Relaxed surfaces of Bi2Po2Te (Pnma)

Miller indices refer to the conventional cell with roughly a = 12.9 Å, b = 4.4 Å, c = 12.8 Å. A slab's termination, or an adsorbate's site, needn't be the most stable one. Unless it was free, the lattice is the bulk crystal's, which may come from another functional.

A (201) slab (16 Bi, 16 Po and 8 Te atoms), relaxed in r2SCAN+rVV10 with the first 21 atoms held:
40
Lattice="4.3984 0 0 0 28.2827 0 0 0 29.3357" pbc="T T F"
Te 1.1 19.993 11.791
Te 3.299 23.82 12.098
Bi 1.1 9.497 13.139
Te 3.299 12.063 13.384
Bi 1.1 14.609 13.505
Po 3.299 16.822 13.518
Po 1.1 0.442 13.602
Po 3.299 7.418 13.778
Bi 3.299 21.492 13.852
Po 3.299 3.766 14.103
Bi 1.1 25.434 14.108
Bi 3.299 1.05 15.69
Po 1.1 22.718 15.695
Bi 1.1 4.991 15.946
Po 1.1 19.066 16.02
Po 3.299 26.041 16.196
Po 1.1 9.662 16.28
Bi 3.299 11.875 16.293
Te 1.1 14.421 16.414
Bi 3.299 16.987 16.659
Te 1.1 2.664 17.7
Po 3.299 5.875 7.513
Bi 1.1 26.748 7.476
Te 3.299 1.186 7.609
Po 3.299 24.651 7.562
Bi 1.1 3.675 7.758
Po 3.299 20.809 8.235
Po 1.1 16.597 8.724
Bi 3.299 18.239 9.971
Bi 1.1 22.226 9.977
Po 1.1 8.382 10.066
Po 1.1 27.062 10.448
Bi 3.299 1.062 10.496
Bi 3.299 6.295 10.623
Te 1.1 3.599 10.651
Te 3.299 6.662 17.676
Bi 1.1 8.571 19.354
Bi 3.299 4.613 19.697
Po 3.299 10.528 20.112
Po 1.1 5.994 21.384

A (101) slab (16 Bi, 16 Po and 8 Te atoms), relaxed in r2SCAN+rVV10 with the first 26 atoms held:
40
Lattice="4.3984 0 0 0 18.3093 0 0 0 34.3059" pbc="T T F"
Bi 1.1 9.509 11.711
Te 1.1 15.158 11.826
Po 3.299 11.599 12.437
Po 1.1 3.931 12.741
Te 3.299 0.372 13.352
Bi 3.299 6.021 13.467
Bi 3.299 15.912 14.261
Te 1.1 8.392 14.403
Bi 3.299 10.742 15.463
Po 1.1 12.916 15.529
Bi 1.1 1.251 15.775
Po 1.1 4.529 16.358
Po 1.1 16.477 16.401
Po 3.299 1.152 17.948
Po 3.299 7.513 17.905
Bi 3.299 4.43 18.531
Po 3.299 11.074 18.777
Bi 1.1 13.248 18.843
Te 3.299 15.598 19.903
Bi 1.1 8.078 20.045
Bi 1.1 17.969 20.839
Te 1.1 5.309 20.954
Po 3.299 1.75 21.565
Po 1.1 12.391 21.869
Te 3.299 8.832 22.48
Bi 3.299 14.481 22.595
Po 1.1 12.969 7.8
Po 3.299 17.013 8.704
Po 3.299 2.579 9.235
Bi 3.299 14.007 9.571
Bi 1.1 4.596 9.821
Te 3.299 7.131 10.803
Bi 1.1 17.833 10.76
Bi 3.299 6.157 23.546
Te 1.1 16.859 23.502
Bi 3.299 1.085 24.484
Bi 1.1 9.983 24.735
Po 1.1 3.101 25.071
Po 1.1 6.978 25.602
Po 3.299 11.021 26.506
